Relaxed structures: LiRaAgAs2

Films of LiRaAgAs2 with (100) faces were cut to different thicknesses. Each has the bulk's composition, and bare surfaces. The in-plane lattice was held at the bulk's, and all atoms relaxed.

LiRaAgAs2 (I-4m2), relaxed in r2SCAN+SOC:
{"group": "I-4m2", "cell": {"a": 4.679, "c": 10.814}, "sites": [["Ag", "2b", 0, 0, 0.5], ["As", "4f", 0, 0.5, 0.1305], ["Li", "2a", 0, 0, 0], ["Ra", "2d", 0, 0.5, 0.75]]}

The (100) surface of LiRaAgAs2 (I-4m2), 6.9 Å film, relaxed in r2SCAN:
15
Lattice="4.6829 0 0 0 10.8158 0 0 0 17.6132" pbc="T T F"
Li 2.341 3.392 5.423
As 0 4.3 6.339
As 0 1.753 6.422
Ra 0 8.071 6.607
Ag 2.341 0.568 6.766
Li 0 0.426 8.807
Ra 2.341 3.307 8.807
Ag 0 5.548 8.807
As 2.341 7.089 8.807
As 2.341 9.654 8.807
Ag 2.341 0.568 10.847
Ra 0 8.071 11.007
As 0 1.753 11.191
As 0 4.3 11.274
Li 2.341 3.392 12.19

The (100) surface of LiRaAgAs2 (I-4m2), 6.9 Å film, relaxed in PBEsol:
15
Lattice="4.6127 0 0 0 10.6973 0 0 0 17.6132" pbc="T T F"
Li 2.306 3.279 5.455
As 0 1.755 6.421
As 0 4.295 6.384
Ra 0 8.003 6.615
Ag 2.306 0.548 6.802
Li 0 0.412 8.807
Ra 2.306 3.279 8.807
Ag 0 5.527 8.807
As 2.306 6.985 8.807
As 2.306 9.549 8.807
Ag 2.306 0.548 10.811
Ra 0 8.003 10.998
As 0 1.755 11.192
As 0 4.295 11.229
Li 2.306 3.279 12.159

The (100) surface of LiRaAgAs2 (I-4m2), 6.9 Å film, relaxed in r2SCAN+SOC:
15
Lattice="4.6788 0 0 0 10.8144 0 0 0 17.6132" pbc="T T F"
Li 2.339 3.387 5.424
As 0 4.3 6.342
As 0 1.752 6.424
Ra 0 8.076 6.611
Ag 2.339 0.566 6.766
Li 0 0.429 8.807
Ra 2.339 3.305 8.807
Ag 0 5.548 8.807
As 2.339 7.086 8.807
As 2.339 9.652 8.807
Ag 2.339 0.566 10.847
Ra 0 8.076 11.002
As 0 1.752 11.19
As 0 4.3 11.271
Li 2.339 3.387 12.189

The (100) surface of LiRaAgAs2 (I-4m2), 9.2 Å film, relaxed in r2SCAN:
20
Lattice="4.6829 0 0 0 10.8158 0 0 0 19.9197" pbc="T T F"
Li 2.341 4.738 6.17
Ag 2.341 0.398 6.491
As 0 3.905 6.527
Ra 0 8.369 6.54
As 0 1.389 6.72
As 2.341 6.782 8.463
As 2.341 9.438 8.643
Ag 0 5.384 8.794
Ra 2.341 2.752 8.898
Li 0 0.109 9.04
Li 2.341 5.517 10.88
Ra 0 8.16 11.021
Ag 2.341 10.792 11.126
As 0 4.03 11.277
As 0 1.374 11.457
As 2.341 6.797 13.199
Ra 2.341 2.961 13.379
Ag 0 5.806 13.429
As 2.341 9.313 13.393
Li 0 10.146 13.75

The (100) surface of LiRaAgAs2 (I-4m2), 9.2 Å film, relaxed in PBEsol:
20
Lattice="4.6127 0 0 0 10.6973 0 0 0 19.9197" pbc="T T F"
Li 2.306 4.804 6.298
Ag 2.306 0.333 6.587
As 0 3.89 6.588
Ra 0 8.236 6.571
As 0 1.383 6.733
As 2.306 6.673 8.485
As 2.306 9.342 8.659
Ra 2.306 2.718 8.909
Ag 0 5.315 8.851
Li 0 0.094 9.036
Li 2.306 5.443 10.883
Ra 0 8.067 11.01
Ag 2.306 10.664 11.069
As 0 3.994 11.26
As 0 1.325 11.435
As 2.306 6.731 13.187
Ra 2.306 2.888 13.349
Ag 0 5.682 13.333
As 2.306 9.239 13.332
Li 0 10.153 13.622
